Relaxed crystal structures

Li2Ti3O6 (Fdd2), relaxed in r2SCAN+U:
{"group": "Fdd2", "cell": {"a": 9.016, "b": 16.927, "c": 5.709}, "sites": [["Li", "16b", 0.0094, 0.1695, 0], ["Ti", "8a", 0, 0, 0.9924], ["Ti", "16b", 0.0011, 0.1624, 0.4982], ["O", "16b", 0.0126, 0.0837, 0.7692], ["O", "16b", 0.0202, 0.4139, 0.7425], ["O", "16b", 0.0298, 0.2523, 0.2456]]}

Na7Ti13O26 (P-1), relaxed in r2SCAN:
{"group": "P-1", "cell": {"a": 5.132, "b": 10.658, "c": 11.192, "alpha": 65.52, "beta": 86.03, "gamma": 80.91}, "sites": [["Na", "1a", 0, 0, 0], ["Na", "2i", 0.0794, 0.6907, 0.1551], ["Na", "2i", 0.1854, 0.3858, 0.3076], ["Na", "2i", 0.2312, 0.0797, 0.4603], ["Ti", "1c", 0, 0.5, 0], ["Ti", "2i", 0.066, 0.1908, 0.1578], ["Ti", "2i", 0.1736, 0.8825, 0.3119], ["Ti", "2i", 0.2281, 0.5782, 0.4755], ["Ti", "2i", 0.318, 0.2617, 0.6275], ["Ti", "2i", 0.3757, 0.9584, 0.7715], ["Ti", "2i", 0.4755, 0.6554, 0.9291], ["O", "2i", -0.0022, 0.2558, 0.5245], ["O", "2i", 0.0682, 0.9512, 0.6747], ["O", "2i", 0.0672, 0.4414, 0.6255], ["O", "2i", 0.1393, 0.6405, 0.84], ["O", "2i", 0.1502, 0.1302, 0.7813], ["O", "2i", 0.2204, 0.3294, 0.99], ["O", "2i", 0.233, 0.8193, 0.9401], ["O", "2i", 0.2897, 0.0237, 0.1496], ["O", "2i", 0.3151, 0.5143, 0.0883], ["O", "2i", 0.3633, 0.7108, 0.3035], ["O", "2i", 0.3908, 0.209, 0.2407], ["O", "2i", 0.4471, 0.4098, 0.4579], ["O", "2i", 0.4735, 0.9023, 0.3999]]}

Li2Ti3O6 (Fddd), relaxed in PBEsol:
{"group": "Fddd", "origin": 2, "cell": {"a": 5.63, "b": 8.486, "c": 16.876}, "sites": [["Li", "16g", 0.125, 0.125, 0.294], ["Ti", "8a", 0.125, 0.125, 0.125], ["Ti", "16g", 0.125, 0.125, 0.4598], ["O", "16f", 0.125, 0.3634, 0.125], ["O", "32h", 0.1192, 0.3672, 0.4604]]}

Ca3Ti5O12 (Ia-3d), relaxed in r2SCAN:
{"group": "Ia-3d", "cell": {"a": 12.553}, "sites": [["Ca", "24c", 0.125, 0, 0.25], ["Ti", "16a", 0, 0, 0], ["Ti", "24d", 0.375, 0, 0.25], ["O", "96h", 0.0322, 0.0517, 0.6508]]}
